Relaxed structures from a DFT study of Ru(tmm)(CO)3 adsorbed on Al-terminated RuAl(100) precovered with 14.9 Al per nm²

They can include metastable forms and reference structures, such as a clean host or a free molecule. Learned potentials proposed many of the starting structures, and made any amorphous part.

A slab (Al96C7H6O3Ru55), relaxed in rev-vdW-DF2 with the first 72 atoms held:
167
Lattice="12.6974 0 0 0 12.6974 0 0 0 30" pbc="T T F"
Al 0 0 6
Al 4.233 0 6
Al 8.465 0 6
Al 2.116 2.116 6
Al 6.349 2.116 6
Al 10.581 2.116 6
Al 0 4.233 6
Al 4.233 4.233 6
Al 8.465 4.233 6
Al 2.116 6.349 6
Al 6.349 6.349 6
Al 10.581 6.349 6
Al 0 8.465 6
Al 4.233 8.465 6
Al 8.465 8.465 6
Al 2.116 10.581 6
Al 6.349 10.581 6
Al 10.581 10.581 6
Ru 2.116 0 7.496
Ru 6.349 0 7.496
Ru 10.581 0 7.496
Ru 0 2.116 7.496
Ru 4.233 2.116 7.496
Ru 8.465 2.116 7.496
Ru 2.116 4.233 7.496
Ru 6.349 4.233 7.496
Ru 10.581 4.233 7.496
Ru 0 6.349 7.496
Ru 4.233 6.349 7.496
Ru 8.465 6.349 7.496
Ru 2.116 8.465 7.496
Ru 6.349 8.465 7.496
Ru 10.581 8.465 7.496
Ru 0 10.581 7.496
Ru 4.233 10.581 7.496
Ru 8.465 10.581 7.496
Al 0 0 8.993
Al 4.233 0 8.993
Al 8.465 0 8.993
Al 2.116 2.116 8.993
Al 6.349 2.116 8.993
Al 10.581 2.116 8.993
Al 0 4.233 8.993
Al 4.233 4.233 8.993
Al 8.465 4.233 8.993
Al 2.116 6.349 8.993
Al 6.349 6.349 8.993
Al 10.581 6.349 8.993
Al 0 8.465 8.993
Al 4.233 8.465 8.993
Al 8.465 8.465 8.993
Al 2.116 10.581 8.993
Al 6.349 10.581 8.993
Al 10.581 10.581 8.993
Ru 2.116 0 10.489
Ru 6.349 0 10.489
Ru 10.581 0 10.489
Ru 0 2.116 10.489
Ru 4.233 2.116 10.489
Ru 8.465 2.116 10.489
Ru 2.116 4.233 10.489
Ru 6.349 4.233 10.489
Ru 10.581 4.233 10.489
Ru 0 6.349 10.489
Ru 4.233 6.349 10.489
Ru 8.465 6.349 10.489
Ru 2.116 8.465 10.489
Ru 6.349 8.465 10.489
Ru 10.581 8.465 10.489
Ru 0 10.581 10.489
Ru 4.233 10.581 10.489
Ru 8.465 10.581 10.489
Al 4.21 0.017 11.935
Al 6.324 2.143 11.935
Al 10.604 2.103 11.933
Al 0.019 4.212 11.938
Al 8.435 4.268 11.948
Al 2.135 6.324 11.936
Al 4.264 8.438 11.946
Al 12.67 8.489 11.942
Al 2.101 10.599 11.933
Al 8.491 12.665 11.941
Al 0 -0.001 11.976
Al 2.114 2.116 11.975
Al 4.233 4.228 11.979
Al 6.358 6.354 11.997
Al 10.546 6.383 11.952
Al 8.459 8.466 12.007
Al 6.386 10.545 11.954
Al 10.578 10.581 11.99
Ru 8.463 2.12 13.409
Ru 10.573 4.247 13.421
Ru 12.693 6.356 13.422
Ru 2.114 8.456 13.42
Ru 4.244 10.568 13.421
Ru 6.358 12.694 13.411
Ru 10.592 0.011 13.547
Ru 4.222 2.114 13.548
Ru 4.233 6.332 13.545
Ru 2.108 0.001 13.551
Ru 0 2.109 13.555
Ru 2.114 4.224 13.557
Ru 6.333 4.233 13.587
Ru 8.453 6.355 13.638
Ru 6.348 8.452 13.645
Ru 10.581 8.487 13.594
Ru 0.012 10.587 13.556
Ru 8.484 10.586 13.635
Al 6.389 2.051 14.733
Al 10.532 2.184 14.735
Al 12.642 4.283 14.736
Al 2.069 6.386 14.744
Al 2.188 10.532 14.726
Al 4.283 12.646 14.724
Al 8.43 0.082 14.754
Al 8.507 4.159 14.763
Al 10.651 6.309 14.768
Al 0.056 8.42 14.764
Al 4.153 8.483 14.764
Al 6.293 10.653 14.766
Al 0 0.002 14.905
Al 2.109 2.107 14.881
Al 4.205 4.223 14.905
Al 6.307 6.316 14.927
Al 8.479 8.475 14.922
Al 10.639 10.623 14.909
Al 6.358 0.013 16.648
Al 10.449 0.284 16.642
Al 4.366 1.945 16.583
Al 12.55 2.28 16.592
Al 6.416 4.005 16.611
Al 1.955 4.354 16.579
Al 8.66 6.197 16.59
Al 6.133 8.634 16.628
Al 0.3 10.458 16.617
Al 4.225 10.588 16.638
Al 8.344 10.756 16.598
Al 2.286 12.545 16.592
Al 8.44 2.129 16.683
Al 10.588 4.238 16.683
Al 0.012 6.335 16.684
Al 3.988 6.448 16.732
Al 10.75 8.277 16.704
Al 2.118 8.444 16.664
Al 10.752 10.704 17.888
Al 6.343 6.293 17.997
Al 8.387 8.475 18.038
Al 0.046 0.038 18.098
Al 2.108 2.101 18.093
Al 4.136 4.128 18.144
H 8.019 5.368 19.662
O 5.894 11.173 19.681
C 7.031 5.828 19.836
O 10.415 10.306 19.819
C 6.645 10.356 19.993
C 9.422 9.689 20.121
H 6.362 5.02 20.185
H 5.135 7.628 20.554
Ru 7.814 9.01 20.704
C 7.105 6.831 20.936
C 5.997 7.666 21.226
H 9.194 6.484 21.378
C 8.304 7.035 21.691
H 5.777 7.964 22.251
C 7.751 9.748 22.476
H 8.245 7.226 22.763
O 7.833 10.281 23.495

A slab (Al96C7H6O3Ru55), relaxed in rev-vdW-DF2 with the first 72 atoms held:
167
Lattice="12.6974 0 0 0 12.6974 0 0 0 30" pbc="T T F"
Al 0 0 6
Al 4.233 0 6
Al 8.465 0 6
Al 2.116 2.116 6
Al 6.349 2.116 6
Al 10.581 2.116 6
Al 0 4.233 6
Al 4.233 4.233 6
Al 8.465 4.233 6
Al 2.116 6.349 6
Al 6.349 6.349 6
Al 10.581 6.349 6
Al 0 8.465 6
Al 4.233 8.465 6
Al 8.465 8.465 6
Al 2.116 10.581 6
Al 6.349 10.581 6
Al 10.581 10.581 6
Ru 2.116 0 7.496
Ru 6.349 0 7.496
Ru 10.581 0 7.496
Ru 0 2.116 7.496
Ru 4.233 2.116 7.496
Ru 8.465 2.116 7.496
Ru 2.116 4.233 7.496
Ru 6.349 4.233 7.496
Ru 10.581 4.233 7.496
Ru 0 6.349 7.496
Ru 4.233 6.349 7.496
Ru 8.465 6.349 7.496
Ru 2.116 8.465 7.496
Ru 6.349 8.465 7.496
Ru 10.581 8.465 7.496
Ru 0 10.581 7.496
Ru 4.233 10.581 7.496
Ru 8.465 10.581 7.496
Al 0 0 8.993
Al 4.233 0 8.993
Al 8.465 0 8.993
Al 2.116 2.116 8.993
Al 6.349 2.116 8.993
Al 10.581 2.116 8.993
Al 0 4.233 8.993
Al 4.233 4.233 8.993
Al 8.465 4.233 8.993
Al 2.116 6.349 8.993
Al 6.349 6.349 8.993
Al 10.581 6.349 8.993
Al 0 8.465 8.993
Al 4.233 8.465 8.993
Al 8.465 8.465 8.993
Al 2.116 10.581 8.993
Al 6.349 10.581 8.993
Al 10.581 10.581 8.993
Ru 2.116 0 10.489
Ru 6.349 0 10.489
Ru 10.581 0 10.489
Ru 0 2.116 10.489
Ru 4.233 2.116 10.489
Ru 8.465 2.116 10.489
Ru 2.116 4.233 10.489
Ru 6.349 4.233 10.489
Ru 10.581 4.233 10.489
Ru 0 6.349 10.489
Ru 4.233 6.349 10.489
Ru 8.465 6.349 10.489
Ru 2.116 8.465 10.489
Ru 6.349 8.465 10.489
Ru 10.581 8.465 10.489
Ru 0 10.581 10.489
Ru 4.233 10.581 10.489
Ru 8.465 10.581 10.489
Al 4.224 0.012 11.942
Al 8.488 0.005 11.936
Al 2.112 6.325 11.936
Al 4.247 8.462 11.94
Al 2.105 10.59 11.943
Al 6.351 10.567 11.94
Al 2.118 2.111 11.974
Al 6.348 2.141 11.951
Al 10.603 2.101 11.953
Al 0.015 4.211 11.953
Al 4.234 4.221 11.967
Al 8.434 4.268 11.965
Al 6.37 6.347 11.982
Al 10.546 6.38 11.965
Al 8.467 8.444 11.982
Al 12.672 8.465 11.951
Al 10.593 10.58 11.967
Al 0.005 12.696 11.974
Ru 10.561 4.253 13.429
Ru 6.365 0.014 13.458
Ru 4.241 2.121 13.542
Ru 8.494 2.14 13.49
Ru 4.248 6.345 13.472
Ru 12.674 6.32 13.49
Ru 2.102 8.448 13.458
Ru 4.237 10.577 13.459
Ru 8.469 10.565 13.473
Ru 12.693 10.573 13.541
Ru 2.123 12.691 13.54
Ru 0.022 2.095 13.584
Ru 2.121 4.208 13.552
Ru 6.34 4.239 13.581
Ru 6.35 8.464 13.563
Ru 10.575 8.474 13.581
Ru 10.606 12.693 13.551
Ru 8.42 6.394 13.663
Al 2.134 6.359 14.704
Al 8.456 12.68 14.701
Al 6.399 2.083 14.762
Al 10.585 2.195 14.776
Al 8.514 4.209 14.822
Al 12.619 4.229 14.776
Al 10.606 6.301 14.822
Al 0.033 8.414 14.762
Al 4.192 8.469 14.756
Al 2.146 10.539 14.751
Al 6.344 10.621 14.758
Al 4.274 12.668 14.75
Al 2.155 2.085 14.888
Al 4.214 4.259 14.868
Al 6.233 6.355 14.949
Al 10.556 10.6 14.869
Al 0.032 12.658 14.888
Al 8.459 8.581 14.951
Al 8.533 6.281 16.334
Al 6.338 0.045 16.635
Al 10.51 0.099 16.581
Al 8.524 1.876 16.615
Al 4.384 1.964 16.643
Al 12.666 2.148 16.617
Al 6.382 3.986 16.596
Al 2.018 4.303 16.583
Al 0.237 6.286 16.618
Al 10.833 8.431 16.599
Al 2.071 8.47 16.638
Al 0.154 10.428 16.644
Al 4.231 10.582 16.561
Al 6.108 8.695 16.746
Al 2.299 12.515 16.704
Al 3.914 6.551 16.783
Al 8.264 10.915 16.785
C 8.284 4.433 17.129
C 10.383 6.529 17.128
O 9.244 3.368 17.453
O 11.442 5.562 17.455
Al 11.024 3.782 17.827
Al 6.224 6.246 18.003
Al 8.558 8.599 17.977
Al 2.192 2.072 18.243
Al 4.211 4.223 18.172
Al 10.59 10.604 18.171
Al 0.043 12.621 18.242
Ru 8.656 6.172 18.783
C 10.931 3.85 19.802
H 8.179 3.597 20.049
H 11.259 6.587 20.02
C 7.671 7.221 20.001
H 10.637 2.864 20.188
H 11.918 4.106 20.213
C 9.923 4.885 20.187
C 10.262 6.269 20.339
C 8.529 4.589 20.352
O 7.119 7.79 20.861
H 7.984 5.02 21.195
H 9.854 6.837 21.177

A slab (Al96C7H6O3Ru55), relaxed in rev-vdW-DF2 with the first 72 atoms held:
167
Lattice="12.6974 0 0 0 12.6974 0 0 0 30" pbc="T T F"
Al 0 0 6
Al 4.233 0 6
Al 8.465 0 6
Al 2.116 2.116 6
Al 6.349 2.116 6
Al 10.581 2.116 6
Al 0 4.233 6
Al 4.233 4.233 6
Al 8.465 4.233 6
Al 2.116 6.349 6
Al 6.349 6.349 6
Al 10.581 6.349 6
Al 0 8.465 6
Al 4.233 8.465 6
Al 8.465 8.465 6
Al 2.116 10.581 6
Al 6.349 10.581 6
Al 10.581 10.581 6
Ru 2.116 0 7.496
Ru 6.349 0 7.496
Ru 10.581 0 7.496
Ru 0 2.116 7.496
Ru 4.233 2.116 7.496
Ru 8.465 2.116 7.496
Ru 2.116 4.233 7.496
Ru 6.349 4.233 7.496
Ru 10.581 4.233 7.496
Ru 0 6.349 7.496
Ru 4.233 6.349 7.496
Ru 8.465 6.349 7.496
Ru 2.116 8.465 7.496
Ru 6.349 8.465 7.496
Ru 10.581 8.465 7.496
Ru 0 10.581 7.496
Ru 4.233 10.581 7.496
Ru 8.465 10.581 7.496
Al 0 0 8.993
Al 4.233 0 8.993
Al 8.465 0 8.993
Al 2.116 2.116 8.993
Al 6.349 2.116 8.993
Al 10.581 2.116 8.993
Al 0 4.233 8.993
Al 4.233 4.233 8.993
Al 8.465 4.233 8.993
Al 2.116 6.349 8.993
Al 6.349 6.349 8.993
Al 10.581 6.349 8.993
Al 0 8.465 8.993
Al 4.233 8.465 8.993
Al 8.465 8.465 8.993
Al 2.116 10.581 8.993
Al 6.349 10.581 8.993
Al 10.581 10.581 8.993
Ru 2.116 0 10.489
Ru 6.349 0 10.489
Ru 10.581 0 10.489
Ru 0 2.116 10.489
Ru 4.233 2.116 10.489
Ru 8.465 2.116 10.489
Ru 2.116 4.233 10.489
Ru 6.349 4.233 10.489
Ru 10.581 4.233 10.489
Ru 0 6.349 10.489
Ru 4.233 6.349 10.489
Ru 8.465 6.349 10.489
Ru 2.116 8.465 10.489
Ru 6.349 8.465 10.489
Ru 10.581 8.465 10.489
Ru 0 10.581 10.489
Ru 4.233 10.581 10.489
Ru 8.465 10.581 10.489
Al 4.207 0.021 11.948
Al 6.335 2.12 11.948
Al 10.581 2.092 11.938
Al 0.026 4.224 11.933
Al 8.46 4.253 11.941
Al 2.145 6.342 11.942
Al 10.553 6.377 11.946
Al 4.241 8.438 11.941
Al 6.354 10.566 11.929
Al 8.479 12.692 11.946
Al 2.142 2.118 11.965
Al 4.23 4.224 11.978
Al 6.358 6.346 11.978
Al 8.48 8.449 11.971
Al 12.689 8.52 11.984
Al 2.064 10.59 11.964
Al 10.611 10.583 11.998
Al 12.68 12.663 11.993
Ru 0.005 2.127 13.425
Ru 10.613 4.249 13.434
Ru 12.69 6.34 13.395
Ru 4.214 10.574 13.418
Ru 2.088 0.005 13.547
Ru 8.486 2.11 13.45
Ru 6.366 4.226 13.526
Ru 2.119 8.469 13.512
Ru 6.373 8.462 13.537
Ru 8.464 10.571 13.469
Ru 6.317 12.674 13.472
Ru 4.229 2.093 13.592
Ru 2.11 4.225 13.574
Ru 4.241 6.338 13.56
Ru 8.489 6.374 13.584
Ru 10.602 8.466 13.575
Ru 10.567 12.691 13.616
Ru 12.666 10.624 13.754
Al 6.415 2.069 14.748
Al 8.52 4.203 14.709
Al 2.021 6.353 14.72
Al 4.256 8.508 14.726
Al 6.321 10.597 14.747
Al 10.631 2.181 14.762
Al 4.285 4.221 14.836
Al 10.69 6.318 14.807
Al 2.177 10.573 14.786
Al 4.21 12.601 14.798
Al 8.383 12.695 14.761
Al 12.677 0.195 14.945
Al 2.045 2.126 14.855
Al 12.645 4.217 14.879
Al 6.372 6.337 14.876
Al 0.054 8.361 14.861
Al 8.462 8.51 14.898
Al 10.443 10.537 14.929
Al 12.619 10.584 16.424
Al 4.346 1.986 16.511
Al 2.117 4.386 16.452
Al 8.65 6.271 16.548
Al 4.125 6.418 16.512
Al 2.323 8.321 16.474
Al 10.298 0.119 16.611
Al 8.509 2.142 16.562
Al 6.556 4.053 16.635
Al 6.176 8.622 16.629
Al 10.435 4.235 16.65
Al 4.19 10.488 16.73
Al 2.159 12.652 16.684
Al 6.222 12.66 16.675
Al 10.705 8.163 16.831
C 0.422 8.649 16.94
Al 8.134 10.788 16.859
Al 12.557 1.058 17.714
O 12.278 7.694 17.737
Al 12.654 3.812 17.891
Al 2.26 2.322 18.111
Al 4.324 4.213 18.115
Al 0.741 6.308 18.076
Al 6.376 6.33 18.079
Al 10.531 10.521 18.079
Al 8.376 8.433 18.226
Ru 1.79 10.257 18.158
C 12.47 11.247 18.405
H 4.05 8.244 18.936
O 12.53 12.428 18.997
C 2.648 11.615 19.134
C 3.349 8.97 19.364
C 1.733 7.054 19.664
H 2.631 6.432 19.793
C 2.07 8.484 19.765
O 3.176 12.318 19.897
H 3.837 9.748 19.954
C 1.102 9.473 20.131
H 0.064 9.141 20.223
H 1.011 6.792 20.458
H 1.376 10.27 20.826

A slab (Al96C7H6O3Ru55), relaxed in rev-vdW-DF2 with the first 72 atoms held:
167
Lattice="12.6974 0 0 0 12.6974 0 0 0 30" pbc="T T F"
Al 0 0 6
Al 4.233 0 6
Al 8.465 0 6
Al 2.116 2.116 6
Al 6.349 2.116 6
Al 10.581 2.116 6
Al 0 4.233 6
Al 4.233 4.233 6
Al 8.465 4.233 6
Al 2.116 6.349 6
Al 6.349 6.349 6
Al 10.581 6.349 6
Al 0 8.465 6
Al 4.233 8.465 6
Al 8.465 8.465 6
Al 2.116 10.581 6
Al 6.349 10.581 6
Al 10.581 10.581 6
Ru 2.116 0 7.496
Ru 6.349 0 7.496
Ru 10.581 0 7.496
Ru 0 2.116 7.496
Ru 4.233 2.116 7.496
Ru 8.465 2.116 7.496
Ru 2.116 4.233 7.496
Ru 6.349 4.233 7.496
Ru 10.581 4.233 7.496
Ru 0 6.349 7.496
Ru 4.233 6.349 7.496
Ru 8.465 6.349 7.496
Ru 2.116 8.465 7.496
Ru 6.349 8.465 7.496
Ru 10.581 8.465 7.496
Ru 0 10.581 7.496
Ru 4.233 10.581 7.496
Ru 8.465 10.581 7.496
Al 0 0 8.993
Al 4.233 0 8.993
Al 8.465 0 8.993
Al 2.116 2.116 8.993
Al 6.349 2.116 8.993
Al 10.581 2.116 8.993
Al 0 4.233 8.993
Al 4.233 4.233 8.993
Al 8.465 4.233 8.993
Al 2.116 6.349 8.993
Al 6.349 6.349 8.993
Al 10.581 6.349 8.993
Al 0 8.465 8.993
Al 4.233 8.465 8.993
Al 8.465 8.465 8.993
Al 2.116 10.581 8.993
Al 6.349 10.581 8.993
Al 10.581 10.581 8.993
Ru 2.116 0 10.489
Ru 6.349 0 10.489
Ru 10.581 0 10.489
Ru 0 2.116 10.489
Ru 4.233 2.116 10.489
Ru 8.465 2.116 10.489
Ru 2.116 4.233 10.489
Ru 6.349 4.233 10.489
Ru 10.581 4.233 10.489
Ru 0 6.349 10.489
Ru 4.233 6.349 10.489
Ru 8.465 6.349 10.489
Ru 2.116 8.465 10.489
Ru 6.349 8.465 10.489
Ru 10.581 8.465 10.489
Ru 0 10.581 10.489
Ru 4.233 10.581 10.489
Ru 8.465 10.581 10.489
Al 10.593 2.091 11.937
Al 0.035 4.211 11.947
Al 8.44 4.256 11.943
Al 10.564 6.366 11.937
Al 4.257 8.436 11.94
Al 12.682 8.482 11.938
Al 2.089 10.602 11.939
Al 6.368 10.567 11.933
Al 8.483 12.686 11.937
Al 4.206 0.039 11.952
Al 2.13 2.123 11.995
Al 6.314 2.144 11.957
Al 4.225 4.226 12.006
Al 2.145 6.313 11.954
Al 6.348 6.349 11.987
Al 8.464 8.462 11.971
Al 10.588 10.587 11.974
Al 12.694 12.686 11.982
Ru 6.338 0.015 13.433
Ru 8.46 2.122 13.432
Ru 10.584 4.23 13.42
Ru 0.011 6.334 13.431
Ru 2.12 8.458 13.42
Ru 4.232 10.583 13.409
Ru 12.691 2.101 13.525
Ru 10.584 8.469 13.528
Ru 8.469 10.583 13.522
Ru 6.346 4.243 13.571
Ru 4.245 6.347 13.594
Ru 8.47 6.361 13.565
Ru 6.363 8.47 13.557
Ru 12.691 10.577 13.576
Ru 2.101 12.695 13.57
Ru 10.578 12.692 13.573
Ru 4.222 2.129 13.672
Ru 2.124 4.221 13.65
Al 8.403 0.039 14.742
Al 10.642 6.309 14.743
Al 0.043 8.398 14.741
Al 4.193 8.53 14.741
Al 2.171 10.521 14.746
Al 6.312 10.639 14.736
Al 6.416 2.087 14.793
Al 10.54 2.168 14.753
Al 8.518 4.192 14.751
Al 12.622 4.25 14.768
Al 2.074 6.412 14.782
Al 4.271 12.618 14.764
Al 12.677 0.001 14.917
Al 2.055 2.082 14.898
Al 6.375 6.363 14.907
Al 8.488 8.492 14.879
Al 10.561 10.566 14.881
Al 4.267 4.268 14.954
Al 10.398 0.126 16.572
Al 1.89 4.326 16.631
Al 8.632 6.24 16.566
Al 4.16 6.59 16.645
Al 10.752 8.311 16.637
Al 6.228 8.641 16.576
Al 0.129 10.393 16.563
Al 8.309 10.754 16.646
Al 2.223 12.533 16.617
Al 4.345 1.898 16.656
Al 8.476 2.104 16.668
Al 12.49 2.26 16.737
Al 6.622 4.136 16.742
Al 10.573 4.251 16.691
Al 0.002 6.342 16.689
Al 2.117 8.467 16.675
Al 4.233 10.576 16.659
Al 6.346 12.694 16.686
Al 4.243 4.244 17.964
Al 12.614 12.597 18.043
Al 8.481 8.481 18.107
Al 10.591 10.586 18.128
Al 2.077 2.054 18.233
Al 6.468 6.469 18.151
C 3.734 4.698 19.847
H 2.775 5.241 19.777
O 3.396 11.702 19.756
C 3.025 0.053 20.081
H 5.321 2.474 20.202
H 4.485 5.447 20.165
C 0.613 1.753 20.82
Ru 2.526 1.722 20.855
O 12.161 1.837 20.913
C 3.678 3.677 20.937
C 4.612 2.603 21.026
H 1.855 4.474 21.772
C 2.645 3.734 21.911
H 4.981 2.278 21.999
C 2.678 0.965 22.62
H 2.849 3.475 22.95
O 2.7 0.431 23.641

A slab (Al96Ru54), relaxed in rev-vdW-DF2 with the first 72 atoms held:
150
Lattice="12.6974 0 0 0 12.6974 0 0 0 30" pbc="T T F"
Al 0 0 6
Al 4.233 0 6
Al 8.465 0 6
Al 2.116 2.116 6
Al 6.349 2.116 6
Al 10.581 2.116 6
Al 0 4.233 6
Al 4.233 4.233 6
Al 8.465 4.233 6
Al 2.116 6.349 6
Al 6.349 6.349 6
Al 10.581 6.349 6
Al 0 8.465 6
Al 4.233 8.465 6
Al 8.465 8.465 6
Al 2.116 10.581 6
Al 6.349 10.581 6
Al 10.581 10.581 6
Ru 2.116 0 7.496
Ru 6.349 0 7.496
Ru 10.581 0 7.496
Ru 0 2.116 7.496
Ru 4.233 2.116 7.496
Ru 8.465 2.116 7.496
Ru 2.116 4.233 7.496
Ru 6.349 4.233 7.496
Ru 10.581 4.233 7.496
Ru 0 6.349 7.496
Ru 4.233 6.349 7.496
Ru 8.465 6.349 7.496
Ru 2.116 8.465 7.496
Ru 6.349 8.465 7.496
Ru 10.581 8.465 7.496
Ru 0 10.581 7.496
Ru 4.233 10.581 7.496
Ru 8.465 10.581 7.496
Al 0 0 8.993
Al 4.233 0 8.993
Al 8.465 0 8.993
Al 2.116 2.116 8.993
Al 6.349 2.116 8.993
Al 10.581 2.116 8.993
Al 0 4.233 8.993
Al 4.233 4.233 8.993
Al 8.465 4.233 8.993
Al 2.116 6.349 8.993
Al 6.349 6.349 8.993
Al 10.581 6.349 8.993
Al 0 8.465 8.993
Al 4.233 8.465 8.993
Al 8.465 8.465 8.993
Al 2.116 10.581 8.993
Al 6.349 10.581 8.993
Al 10.581 10.581 8.993
Ru 2.116 0 10.489
Ru 6.349 0 10.489
Ru 10.581 0 10.489
Ru 0 2.116 10.489
Ru 4.233 2.116 10.489
Ru 8.465 2.116 10.489
Ru 2.116 4.233 10.489
Ru 6.349 4.233 10.489
Ru 10.581 4.233 10.489
Ru 0 6.349 10.489
Ru 4.233 6.349 10.489
Ru 8.465 6.349 10.489
Ru 2.116 8.465 10.489
Ru 6.349 8.465 10.489
Ru 10.581 8.465 10.489
Ru 0 10.581 10.489
Ru 4.233 10.581 10.489
Ru 8.465 10.581 10.489
Al 4.214 0.018 11.945
Al 6.33 2.135 11.945
Al 10.6 2.097 11.945
Al 0.019 4.213 11.945
Al 8.446 4.251 11.945
Al 2.135 6.33 11.945
Al 10.563 6.368 11.945
Al 4.252 8.446 11.945
Al 12.679 8.483 11.945
Al 2.098 10.6 11.945
Al 6.368 10.562 11.945
Al 8.484 12.678 11.945
Al 0 0 11.981
Al 2.116 2.116 11.981
Al 4.233 4.232 11.981
Al 6.349 6.348 11.981
Al 8.466 8.465 11.981
Al 10.581 10.581 11.981
Ru 6.349 -0.001 13.439
Ru 8.465 2.116 13.439
Ru 10.582 4.232 13.438
Ru 0 6.348 13.439
Ru 2.117 8.465 13.439
Ru 4.233 10.581 13.439
Ru 2.11 0.007 13.561
Ru 0.008 2.108 13.562
Ru 4.226 2.123 13.56
Ru 2.123 4.225 13.562
Ru 6.342 4.239 13.562
Ru 4.24 6.341 13.562
Ru 8.458 6.356 13.56
Ru 6.356 8.457 13.56
Ru 10.574 8.471 13.562
Ru 8.473 10.573 13.562
Ru 12.691 10.588 13.56
Ru 10.589 12.69 13.562
Al 8.423 0.041 14.763
Al 6.39 2.074 14.762
Al 10.539 2.158 14.762
Al 8.507 4.191 14.762
Al 12.656 4.274 14.762
Al 10.623 6.307 14.762
Al 2.075 6.391 14.763
Al 0.043 8.424 14.762
Al 4.192 8.506 14.763
Al 2.158 10.54 14.763
Al 6.307 10.621 14.763
Al 4.274 12.656 14.763
Al 0.001 -0.001 14.911
Al 2.117 2.116 14.911
Al 4.233 4.231 14.91
Al 6.35 6.349 14.911
Al 8.465 8.464 14.911
Al 10.582 10.581 14.91
Al 12.541 2.272 16.65
Al 6.349 -0.001 16.679
Al 10.423 0.156 16.653
Al 4.39 1.958 16.654
Al 8.465 2.116 16.678
Al 6.506 4.074 16.652
Al 10.582 4.232 16.679
Al 1.96 4.39 16.653
Al 8.622 6.192 16.652
Al 0.001 6.348 16.678
Al 4.077 6.505 16.652
Al 10.74 8.308 16.652
Al 2.117 8.465 16.679
Al 6.193 8.62 16.657
Al 0.158 10.424 16.654
Al 4.233 10.581 16.681
Al 8.309 10.736 16.652
Al 2.273 12.54 16.655
Al 12.696 0.001 18.159
Al 2.115 2.118 18.159
Al 4.234 4.232 18.157
Al 6.35 6.344 18.16
Al 8.47 8.464 18.16
Al 10.581 10.58 18.157
